Relaxed structures from a DFT study of Ga on Rh's site at the 1/2⟨110⟩ edge dislocation in Rh (Fm-3m)

They can include metastable forms and reference structures, such as a clean host or a free molecule. Learned potentials proposed many of the starting structures, and made any amorphous part.

The defect in the dipole's cell (GaRh743), relaxed in PBEsol with the first 502 atoms held:
744
Lattice="41.6992 0 0 0.0692 26.1953 2.3156 0 0 9.2623" pbc="T T T"
Rh 16.78 1.034 0.742
Rh 36.153 1.019 0.745
Rh 14 1.176 0.719
Rh 11.214 1.309 0.691
Rh 22.491 7.32 0.716
Rh 25.157 7.276 0.715
Rh 27.825 7.275 0.715
Rh 30.493 7.317 0.715
Rh 19.832 7.403 0.717
Rh 33.156 7.396 0.716
Rh 17.188 7.516 0.725
Rh 35.806 7.503 0.72
Rh 38.43 7.634 0.739
Rh 25.084 0.738 0.801
Rh 27.861 0.737 0.801
Rh 22.314 0.795 0.788
Rh 30.628 0.792 0.788
Rh 19.55 0.901 0.766
Rh 33.389 0.894 0.767
Rh 14.578 7.658 0.751
Rh 12.017 7.824 0.811
Rh 41.007 7.792 0.788
Rh 1.848 7.905 0.868
Rh 4.384 7.889 0.949
Rh 9.481 7.899 0.9
Rh 6.939 7.875 0.963
Rh 7.033 3.547 1.344
Rh 12.718 3.399 1.441
Rh 1.308 3.503 1.411
Rh 9.903 3.521 1.391
Rh 4.162 3.551 1.354
Rh 23.942 16.073 1.432
Rh 26.51 16.068 1.42
Rh 29.078 16.066 1.433
Rh 23.738 2.932 1.529
Rh 26.478 2.904 1.532
Rh 29.216 2.93 1.529
Rh 20.998 3.008 1.517
Rh 31.953 3.004 1.519
Rh 18.252 3.119 1.499
Rh 34.696 3.109 1.502
Rh 37.447 3.234 1.481
Rh 15.493 3.253 1.474
Rh 40.213 3.371 1.452
Rh 21.224 9.548 1.485
Rh 23.859 9.484 1.477
Rh 26.498 9.463 1.474
Rh 29.138 9.481 1.477
Rh 31.776 9.541 1.483
Rh 18.597 9.649 1.496
Rh 34.407 9.638 1.492
Rh 15.987 9.783 1.515
Rh 37.022 9.764 1.509
Rh 13.395 9.936 1.548
Rh 21.361 16.123 1.467
Rh 31.661 16.115 1.47
Rh 34.248 16.243 1.51
Rh 18.775 16.253 1.508
Rh 16.181 16.405 1.539
Rh 10.809 10.058 1.59
Rh 13.569 16.535 1.557
Rh 5.607 5.671 1.94
Rh 2.731 5.662 2.002
Rh 8.459 5.662 1.965
Rh 11.401 5.601 2.108
Rh 25.235 18.293 2.093
Rh 27.79 18.286 2.097
Rh 16.992 5.339 2.244
Rh 35.967 5.327 2.25
Rh 14.24 5.472 2.208
Rh 38.702 5.452 2.223
Rh 41.498 5.583 2.156
Rh 22.575 11.704 2.241
Rh 25.194 11.664 2.229
Rh 27.812 11.662 2.229
Rh 30.432 11.698 2.241
Rh 22.695 18.273 2.163
Rh 30.329 18.262 2.172
Rh 20.159 18.365 2.249
Rh 22.426 5.138 2.272
Rh 25.132 5.09 2.277
Rh 27.836 5.09 2.277
Rh 30.541 5.136 2.273
Rh 19.714 5.225 2.262
Rh 33.25 5.219 2.264
Rh 19.958 11.789 2.258
Rh 33.052 11.78 2.257
Rh 17.351 11.916 2.278
Rh 35.662 11.901 2.276
Rh 14.754 12.065 2.305
Rh 12.157 12.201 2.336
Rh 32.866 18.359 2.256
Rh 17.592 18.531 2.305
Rh 14.976 18.669 2.328
Rh 18.145 25.012 2.33
Rh 34.92 25 2.33
Rh 15.367 25.154 2.306
Rh 12.598 25.284 2.283
Rh 23.721 24.787 2.385
Rh 26.539 24.764 2.396
Rh 29.353 24.784 2.384
Rh 20.931 24.876 2.357
Rh 32.139 24.871 2.355
Rh 15.391 1.105 3.046
Rh 37.538 1.086 3.05
Rh 12.607 1.247 3.021
Rh 9.82 1.358 2.991
Rh 23.824 7.293 3.031
Rh 26.491 7.27 3.03
Rh 29.16 7.291 3.031
Rh 21.16 7.357 3.032
Rh 31.826 7.352 3.031
Rh 34.484 7.447 3.033
Rh 18.507 7.456 3.035
Rh 15.878 7.583 3.05
Rh 37.122 7.566 3.042
Rh 21.312 13.932 3.018
Rh 23.912 13.874 2.99
Rh 26.507 13.86 2.98
Rh 29.102 13.869 2.991
Rh 31.704 13.924 3.019
Rh 34.305 14.039 3.05
Rh 26.473 0.73 3.118
Rh 20.932 0.843 3.093
Rh 23.698 0.76 3.112
Rh 29.246 0.758 3.112
Rh 32.009 0.839 3.093
Rh 18.166 0.966 3.069
Rh 34.77 0.955 3.071
Rh 13.291 7.742 3.093
Rh 39.725 7.71 3.074
Rh 0.58 7.864 3.14
Rh 18.713 14.05 3.051
Rh 16.117 14.2 3.079
Rh 13.514 14.338 3.102
Rh 16.527 20.783 3.133
Rh 13.798 20.905 3.111
Rh 3.115 7.908 3.229
Rh 10.748 7.88 3.169
Rh 19.302 20.645 3.183
Rh 33.753 20.635 3.176
Rh 5.66 7.875 3.282
Rh 8.213 7.888 3.255
Rh 22.202 20.537 3.324
Rh 30.872 20.53 3.307
Rh 25.11 20.503 3.421
Rh 27.954 20.499 3.417
Rh 2.727 3.541 3.696
Rh 5.598 3.55 3.658
Rh 8.47 3.543 3.677
Rh 11.318 3.47 3.736
Rh 25.227 16.07 3.738
Rh 27.792 16.065 3.739
Rh 25.108 2.911 3.847
Rh 27.847 2.91 3.847
Rh 22.369 2.965 3.84
Rh 30.584 2.962 3.841
Rh 19.627 3.06 3.824
Rh 33.324 3.054 3.827
Rh 16.875 3.184 3.803
Rh 36.07 3.17 3.808
Rh 14.108 3.325 3.774
Rh 38.828 3.302 3.783
Rh 41.604 3.441 3.75
Rh 22.541 9.511 3.796
Rh 25.179 9.468 3.791
Rh 27.818 9.467 3.79
Rh 30.457 9.506 3.795
Rh 19.909 9.594 3.805
Rh 33.093 9.586 3.803
Rh 17.29 9.713 3.82
Rh 35.717 9.698 3.815
Rh 38.323 9.835 3.837
Rh 14.689 9.859 3.846
Rh 22.653 16.088 3.763
Rh 30.368 16.08 3.765
Rh 20.069 16.18 3.804
Rh 32.954 16.171 3.806
Rh 17.48 16.331 3.841
Rh 12.102 10.006 3.884
Rh 9.517 10.087 3.924
Rh 14.877 16.474 3.865
Rh 20.824 22.717 3.941
Rh 32.239 22.713 3.938
Rh 18.038 22.864 3.904
Rh 15.274 23.003 3.876
Rh 23.664 22.631 3.999
Rh 26.537 22.621 4.026
Rh 29.408 22.625 3.994
Rh 9.921 5.642 4.338
Rh 4.181 5.672 4.271
Rh 7.027 5.668 4.258
Rh 1.252 5.631 4.398
Rh 23.962 18.278 4.437
Rh 26.513 18.297 4.4
Rh 29.061 18.266 4.444
Rh 15.623 5.404 4.545
Rh 12.839 5.542 4.488
Rh 40.089 5.519 4.515
Rh 26.503 11.659 4.543
Rh 21.428 18.301 4.524
Rh 31.596 18.293 4.532
Rh 23.779 5.109 4.591
Rh 26.484 5.084 4.593
Rh 29.188 5.107 4.591
Rh 21.071 5.178 4.583
Rh 31.895 5.173 4.585
Rh 18.355 5.279 4.57
Rh 34.607 5.27 4.573
Rh 37.33 5.388 4.554
Rh 21.266 11.741 4.565
Rh 23.885 11.679 4.55
Rh 29.122 11.675 4.55
Rh 31.743 11.733 4.564
Rh 18.653 11.848 4.583
Rh 34.359 11.836 4.581
Rh 16.052 11.989 4.606
Rh 13.456 12.138 4.636
Rh 18.882 18.449 4.597
Rh 16.289 18.604 4.635
Rh 16.755 25.083 4.633
Rh 13.981 25.221 4.61
Rh 22.324 24.823 4.688
Rh 25.126 24.769 4.709
Rh 27.951 24.767 4.708
Rh 30.748 24.82 4.686
Rh 19.538 24.941 4.658
Rh 33.53 24.933 4.658
Rh 11.214 1.309 5.322
Rh 22.491 7.32 5.347
Rh 25.157 7.276 5.346
Rh 27.825 7.275 5.346
Rh 30.493 7.317 5.347
Rh 19.832 7.403 5.348
Rh 33.156 7.396 5.347
Rh 22.613 13.896 5.318
Rh 25.21 13.864 5.298
Rh 27.803 13.86 5.298
Rh 30.403 13.889 5.319
Rh 20.012 13.984 5.35
Rh 25.084 0.738 5.432
Rh 27.861 0.737 5.432
Rh 22.314 0.795 5.419
Rh 30.628 0.792 5.419
Rh 19.55 0.901 5.397
Rh 33.389 0.894 5.398
Rh 16.78 1.034 5.373
Rh 36.153 1.019 5.376
Rh 14 1.176 5.35
Rh 17.188 7.516 5.356
Rh 35.806 7.503 5.351
Rh 38.43 7.634 5.37
Rh 14.578 7.658 5.382
Rh 12.017 7.824 5.443
Rh 41.007 7.792 5.419
Rh 33.005 13.975 5.351
Rh 17.415 14.124 5.381
Rh 14.817 14.272 5.407
Rh 15.16 20.847 5.436
Rh 1.848 7.905 5.5
Rh 9.481 7.899 5.531
Rh 32.336 20.574 5.542
Rh 17.906 20.715 5.468
Rh 4.384 7.889 5.58
Rh 6.939 7.875 5.594
Rh 20.728 20.582 5.555
Rh 23.672 20.511 5.707
Rh 26.531 20.5 5.743
Rh 29.397 20.505 5.696
Rh 1.308 3.503 6.042
Rh 7.033 3.547 5.975
Rh 9.903 3.521 6.022
Rh 4.162 3.551 5.985
Rh 20.998 3.008 6.148
Rh 18.252 3.119 6.13
Rh 34.696 3.109 6.133
Rh 37.447 3.234 6.112
Rh 15.493 3.252 6.105
Rh 12.718 3.399 6.072
Rh 40.213 3.371 6.083
Rh 21.224 9.548 6.116
Rh 23.859 9.484 6.108
Rh 26.498 9.463 6.105
Rh 29.138 9.481 6.108
Rh 31.776 9.541 6.114
Rh 18.597 9.649 6.127
Rh 34.407 9.638 6.123
Rh 15.987 9.783 6.147
Rh 37.022 9.764 6.14
Rh 21.361 16.123 6.098
Rh 23.942 16.073 6.063
Rh 26.51 16.068 6.051
Rh 29.078 16.066 6.064
Rh 31.661 16.115 6.101
Rh 34.248 16.243 6.141
Rh 18.775 16.253 6.139
Rh 23.738 2.932 6.16
Rh 26.478 2.904 6.163
Rh 29.216 2.93 6.161
Rh 31.953 3.004 6.15
Rh 13.395 9.936 6.179
Rh 10.809 10.058 6.221
Rh 16.181 16.405 6.17
Rh 13.569 16.535 6.188
Rh 19.427 22.79 6.237
Rh 33.633 22.782 6.235
Rh 16.654 22.935 6.205
Rh 13.897 23.066 6.181
Rh 25.101 22.624 6.336
Rh 27.972 22.62 6.333
Rh 22.235 22.659 6.284
Rh 30.832 22.655 6.279
Rh 2.731 5.662 6.633
Rh 5.607 5.671 6.571
Rh 8.459 5.662 6.597
Rh 11.401 5.601 6.739
Rh 25.235 18.293 6.724
Rh 27.79 18.286 6.728
Rh 14.24 5.472 6.839
Rh 41.498 5.583 6.787
Rh 22.695 18.273 6.794
Rh 30.329 18.262 6.803
Rh 22.426 5.138 6.903
Rh 25.132 5.09 6.908
Rh 27.836 5.09 6.908
Rh 30.541 5.136 6.904
Rh 19.714 5.225 6.893
Rh 33.25 5.219 6.895
Rh 16.992 5.339 6.875
Rh 35.967 5.327 6.881
Rh 38.702 5.452 6.854
Rh 22.575 11.704 6.872
Rh 25.194 11.664 6.86
Rh 27.812 11.662 6.861
Rh 30.432 11.698 6.872
Rh 19.958 11.789 6.889
Rh 33.052 11.78 6.888
Rh 17.351 11.916 6.909
Rh 35.662 11.901 6.907
Rh 14.754 12.065 6.936
Rh 20.159 18.365 6.88
Rh 32.866 18.359 6.887
Rh 17.592 18.531 6.936
Rh 15.367 25.154 6.937
Rh 12.598 25.284 6.914
Rh 12.157 12.201 6.967
Rh 14.976 18.669 6.959
Rh 23.721 24.787 7.016
Rh 26.539 24.764 7.027
Rh 29.353 24.784 7.015
Rh 20.931 24.876 6.988
Rh 32.139 24.871 6.986
Rh 18.145 25.012 6.961
Rh 34.92 25 6.961
Rh 9.82 1.358 7.622
Rh 21.312 13.932 7.649
Rh 23.912 13.874 7.621
Rh 26.507 13.86 7.611
Rh 29.102 13.869 7.622
Rh 31.704 13.924 7.65
Rh 26.473 0.73 7.749
Rh 20.932 0.843 7.724
Rh 23.698 0.76 7.743
Rh 29.246 0.758 7.742
Rh 32.009 0.839 7.724
Rh 18.166 0.966 7.7
Rh 34.77 0.955 7.702
Rh 15.391 1.105 7.677
Rh 37.538 1.086 7.681
Rh 12.607 1.247 7.652
Rh 23.824 7.293 7.662
Rh 26.491 7.27 7.661
Rh 29.16 7.291 7.662
Rh 21.16 7.357 7.663
Rh 31.826 7.352 7.662
Rh 34.484 7.447 7.663
Rh 18.507 7.456 7.666
Rh 15.878 7.583 7.681
Rh 37.122 7.566 7.673
Rh 13.291 7.742 7.723
Rh 39.725 7.71 7.705
Rh 34.305 14.039 7.682
Rh 18.713 14.05 7.682
Rh 16.117 14.2 7.711
Rh 13.514 14.338 7.733
Rh 13.798 20.905 7.742
Rh 0.58 7.864 7.771
Rh 10.748 7.88 7.8
Rh 19.302 20.645 7.814
Rh 33.753 20.635 7.808
Rh 16.527 20.783 7.764
Rh 3.115 7.909 7.86
Rh 5.66 7.875 7.913
Rh 8.213 7.888 7.885
Rh 30.872 20.53 7.938
Rh 22.202 20.537 7.955
Rh 27.955 20.499 8.048
Rh 25.11 20.503 8.052
Rh 2.727 3.541 8.327
Rh 5.598 3.55 8.288
Rh 8.47 3.543 8.308
Rh 16.874 3.183 8.434
Rh 36.07 3.17 8.439
Rh 14.108 3.325 8.405
Rh 38.828 3.302 8.414
Rh 41.604 3.441 8.381
Rh 11.318 3.469 8.366
Rh 22.541 9.511 8.427
Rh 25.179 9.468 8.421
Rh 27.818 9.467 8.421
Rh 30.457 9.506 8.426
Rh 19.909 9.594 8.436
Rh 33.093 9.586 8.434
Rh 35.717 9.698 8.446
Rh 22.653 16.088 8.394
Rh 25.227 16.07 8.369
Rh 27.792 16.065 8.37
Rh 30.368 16.08 8.396
Rh 20.069 16.18 8.434
Rh 32.954 16.171 8.437
Rh 25.108 2.911 8.478
Rh 27.847 2.91 8.478
Rh 22.369 2.965 8.471
Rh 30.584 2.962 8.472
Rh 19.627 3.06 8.455
Rh 33.324 3.054 8.457
Rh 17.29 9.713 8.451
Rh 38.323 9.835 8.468
Rh 14.689 9.859 8.477
Rh 12.102 10.006 8.515
Rh 17.48 16.331 8.471
Rh 14.877 16.474 8.496
Rh 18.038 22.864 8.535
Rh 15.274 23.003 8.507
Rh 9.517 10.087 8.555
Rh 23.664 22.631 8.631
Rh 29.408 22.625 8.625
Rh 20.824 22.717 8.572
Rh 32.239 22.713 8.569
Rh 26.537 22.621 8.657
Rh 4.181 5.672 8.902
Rh 7.027 5.668 8.889
Rh 1.251 5.631 9.029
Rh 9.921 5.642 8.969
Rh 26.513 18.297 9.031
Rh 12.839 5.542 9.119
Rh 40.089 5.519 9.145
Rh 23.962 18.278 9.068
Rh 29.061 18.266 9.075
Rh 23.779 5.109 9.221
Rh 26.484 5.084 9.224
Rh 29.188 5.107 9.222
Rh 21.071 5.178 9.214
Rh 31.895 5.173 9.216
Rh 18.355 5.279 9.201
Rh 34.607 5.27 9.204
Rh 15.623 5.404 9.176
Rh 37.33 5.388 9.185
Rh 21.266 11.741 9.196
Rh 23.885 11.679 9.181
Rh 26.503 11.659 9.174
Rh 29.122 11.675 9.181
Rh 31.743 11.733 9.195
Rh 18.653 11.848 9.214
Rh 34.359 11.836 9.212
Rh 16.052 11.989 9.237
Rh 21.428 18.301 9.155
Rh 31.596 18.293 9.163
Rh 18.882 18.449 9.228
Rh 13.981 25.221 9.241
Rh 13.456 12.138 9.266
Rh 16.289 18.604 9.266
Rh 22.324 24.823 9.319
Rh 25.126 24.769 9.34
Rh 27.95 24.767 9.339
Rh 30.748 24.82 9.317
Rh 19.538 24.941 9.289
Rh 33.53 24.933 9.288
Rh 16.755 25.083 9.264
Rh 22.613 13.896 9.949
Rh 25.21 13.864 9.928
Rh 27.803 13.861 9.929
Rh 30.403 13.889 9.95
Rh 20.012 13.984 9.981
Rh 33.005 13.975 9.982
Rh 17.415 14.124 10.012
Rh 14.817 14.272 10.038
Rh 17.906 20.715 10.099
Rh 15.16 20.847 10.066
Rh 20.728 20.582 10.186
Rh 32.336 20.574 10.173
Rh 23.673 20.511 10.338
Rh 29.397 20.505 10.327
Rh 26.531 20.5 10.374
Rh 16.654 22.935 10.836
Rh 13.897 23.066 10.812
Rh 22.235 22.659 10.915
Rh 30.833 22.655 10.91
Rh 19.427 22.79 10.867
Rh 33.633 22.782 10.866
Rh 25.101 22.624 10.966
Rh 27.972 22.619 10.964
Rh 38.925 1.153 0.724
Rh 0.006 1.285 0.7
Rh 2.791 1.38 0.671
Rh 5.601 1.407 0.655
Rh 8.422 1.389 0.664
Rh 39.621 9.911 1.538
Rh 36.844 16.389 1.539
Rh 0.508 10.043 1.577
Rh 3.093 10.103 1.612
Rh 5.663 10.102 1.631
Rh 8.229 10.1 1.623
Rh 39.457 16.518 1.558
Rh 0.386 16.617 1.569
Rh 10.941 16.632 1.567
Rh 3.025 16.686 1.576
Rh 5.667 16.706 1.579
Rh 8.304 16.691 1.575
Rh 4.287 25.432 2.25
Rh 7.062 25.435 2.249
Rh 38.263 12.042 2.299
Rh 40.863 12.185 2.33
Rh 35.437 18.519 2.308
Rh 38.055 18.652 2.327
Rh 1.666 18.844 2.335
Rh 12.33 18.779 2.334
Rh 40.707 18.76 2.33
Rh 4.334 18.892 2.334
Rh 7 18.895 2.331
Rh 9.671 18.857 2.333
Rh 37.693 25.135 2.308
Rh 40.459 25.262 2.287
Rh 1.519 25.37 2.265
Rh 9.834 25.385 2.26
Rh 1.766 12.27 2.359
Rh 4.365 12.305 2.382
Rh 6.957 12.312 2.388
Rh 9.556 12.28 2.368
Rh 40.314 1.221 3.028
Rh 1.398 1.339 3.001
Rh 4.191 1.401 2.977
Rh 7.015 1.404 2.972
Rh 36.903 14.182 3.077
Rh 39.504 14.317 3.098
Rh 0.419 14.419 3.114
Rh 10.901 14.439 3.119
Rh 3.044 14.489 3.133
Rh 5.666 14.505 3.138
Rh 8.283 14.495 3.133
Rh 36.52 20.767 3.131
Rh 39.247 20.884 3.112
Rh 0.263 20.984 3.1
Rh 11.084 21.004 3.097
Rh 2.968 21.065 3.084
Rh 5.668 21.084 3.09
Rh 8.375 21.065 3.092
Rh 35.544 16.318 3.842
Rh 1.568 23.201 3.842
Rh 9.782 23.215 3.84
Rh 4.302 23.258 3.834
Rh 7.042 23.262 3.835
Rh 40.914 9.982 3.871
Rh 1.802 10.083 3.912
Rh 4.38 10.105 3.941
Rh 6.946 10.1 3.945
Rh 38.147 16.454 3.865
Rh 12.256 16.589 3.878
Rh 40.77 16.572 3.877
Rh 1.704 16.651 3.887
Rh 4.345 16.698 3.892
Rh 6.985 16.705 3.89
Rh 9.624 16.665 3.886
Rh 35.018 22.852 3.903
Rh 37.778 22.985 3.877
Rh 12.524 23.124 3.856
Rh 40.528 23.103 3.857
Rh 36.963 11.97 4.603
Rh 39.561 12.114 4.629
Rh 34.147 18.441 4.602
Rh 36.748 18.588 4.637
Rh 13.654 18.728 4.647
Rh 39.373 18.71 4.649
Rh 0.332 18.806 4.65
Rh 10.994 18.823 4.65
Rh 36.308 25.068 4.634
Rh 39.076 25.2 4.612
Rh 0.139 25.321 4.59
Rh 11.216 25.34 4.586
Rh 2.901 25.405 4.571
Rh 5.673 25.442 4.563
Rh 8.45 25.417 4.568
Rh 0.463 12.232 4.66
Rh 10.856 12.248 4.668
Rh 3.066 12.298 4.689
Rh 5.662 12.307 4.704
Rh 8.257 12.299 4.696
Ga 3.001 18.881 4.651
Rh 5.671 18.9 4.651
Rh 8.341 18.882 4.651
Rh 0.005 1.285 5.331
Rh 2.791 1.378 5.303
Rh 5.602 1.407 5.287
Rh 8.42 1.388 5.295
Rh 38.927 1.152 5.354
Rh 35.604 14.11 5.38
Rh 38.204 14.253 5.404
Rh 12.209 14.394 5.426
Rh 40.814 14.378 5.422
Rh 1.734 14.462 5.439
Rh 9.59 14.473 5.443
Rh 37.883 20.83 5.435
Rh 40.604 20.938 5.42
Rh 1.613 21.029 5.409
Rh 9.731 21.042 5.409
Rh 12.44 20.957 5.418
Rh 4.322 21.083 5.404
Rh 7.023 21.082 5.405
Rh 4.353 14.504 5.451
Rh 6.971 14.509 5.452
Rh 35.145 20.702 5.464
Rh 2.935 23.234 6.149
Rh 5.679 23.273 6.15
Rh 39.62 9.909 6.169
Rh 0.508 10.042 6.208
Rh 3.093 10.102 6.245
Rh 36.844 16.388 6.171
Rh 39.458 16.519 6.187
Rh 0.391 16.619 6.196
Rh 10.941 16.632 6.198
Rh 3.025 16.677 6.208
Rh 5.662 16.709 6.205
Rh 8.303 16.693 6.204
Rh 36.4 22.92 6.205
Rh 39.15 23.047 6.182
Rh 0.192 23.16 6.165
Rh 8.416 23.246 6.152
Rh 11.153 23.174 6.163
Rh 5.663 10.102 6.262
Rh 8.23 10.098 6.254
Rh 38.263 12.042 6.93
Rh 35.437 18.518 6.939
Rh 37.693 25.136 6.939
Rh 40.462 25.258 6.916
Rh 1.521 25.37 6.896
Rh 4.285 25.432 6.882
Rh 7.058 25.432 6.878
Rh 9.834 25.386 6.892
Rh 40.862 12.181 6.959
Rh 1.764 12.271 6.991
Rh 4.366 12.305 7.014
Rh 6.959 12.308 7.017
Rh 9.556 12.28 6.999
Rh 38.054 18.652 6.963
Rh 1.667 18.843 6.966
Rh 12.33 18.779 6.965
Rh 40.706 18.764 6.97
Rh 4.334 18.891 6.966
Rh 6.999 18.898 6.97
Rh 9.671 18.858 6.968
Rh 1.398 1.339 7.631
Rh 4.191 1.401 7.607
Rh 7.014 1.404 7.604
Rh 40.314 1.221 7.659
Rh 36.903 14.182 7.708
Rh 39.507 14.318 7.729
Rh 0.424 14.427 7.747
Rh 39.246 20.886 7.74
Rh 0.258 20.987 7.725
Rh 11.085 21.004 7.729
Rh 2.967 21.053 7.718
Rh 5.674 21.087 7.716
Rh 8.376 21.067 7.72
Rh 10.9 14.44 7.75
Rh 3.044 14.484 7.767
Rh 5.662 14.513 7.77
Rh 8.281 14.496 7.764
Rh 36.519 20.767 7.762
Rh 40.914 9.982 8.503
Rh 1.802 10.083 8.544
Rh 35.544 16.317 8.473
Rh 38.148 16.456 8.496
Rh 12.257 16.588 8.509
Rh 40.77 16.572 8.508
Rh 1.707 16.657 8.52
Rh 4.345 16.702 8.525
Rh 6.985 16.704 8.521
Rh 9.623 16.666 8.517
Rh 35.018 22.852 8.534
Rh 37.778 22.985 8.508
Rh 12.524 23.124 8.487
Rh 40.524 23.104 8.49
Rh 1.565 23.198 8.468
Rh 9.783 23.215 8.472
Rh 4.306 23.256 8.46
Rh 7.045 23.263 8.467
Rh 4.38 10.105 8.573
Rh 6.945 10.1 8.577
Rh 36.964 11.97 9.233
Rh 34.145 18.441 9.233
Rh 39.076 25.2 9.244
Rh 0.139 25.319 9.223
Rh 11.216 25.34 9.217
Rh 2.901 25.401 9.206
Rh 5.674 25.44 9.195
Rh 8.45 25.417 9.2
Rh 39.562 12.114 9.26
Rh 0.463 12.234 9.29
Rh 10.856 12.248 9.299
Rh 3.066 12.301 9.317
Rh 5.663 12.31 9.333
Rh 8.256 12.299 9.326
Rh 36.74 18.588 9.269
Rh 13.656 18.728 9.279
Rh 39.373 18.71 9.28
Rh 0.327 18.807 9.282
Rh 11.002 18.823 9.281
Rh 3 18.873 9.282
Rh 5.676 18.9 9.282
Rh 8.341 18.883 9.282
Rh 36.308 25.068 9.266
Rh 35.604 14.11 10.011
Rh 38.203 14.252 10.035
Rh 1.615 21.024 10.037
Rh 9.73 21.041 10.04
Rh 12.441 20.958 10.05
Rh 4.319 21.075 10.031
Rh 7.024 21.083 10.037
Rh 12.209 14.394 10.057
Rh 40.812 14.377 10.052
Rh 1.732 14.464 10.075
Rh 4.355 14.506 10.087
Rh 6.973 14.508 10.083
Rh 9.591 14.473 10.073
Rh 35.145 20.702 10.095
Rh 37.884 20.829 10.066
Rh 40.603 20.939 10.052
Rh 36.4 22.92 10.836
Rh 39.153 23.046 10.814
Rh 0.2 23.154 10.795
Rh 2.935 23.24 10.777
Rh 8.413 23.245 10.784
Rh 11.153 23.174 10.794
Rh 5.671 23.265 10.78
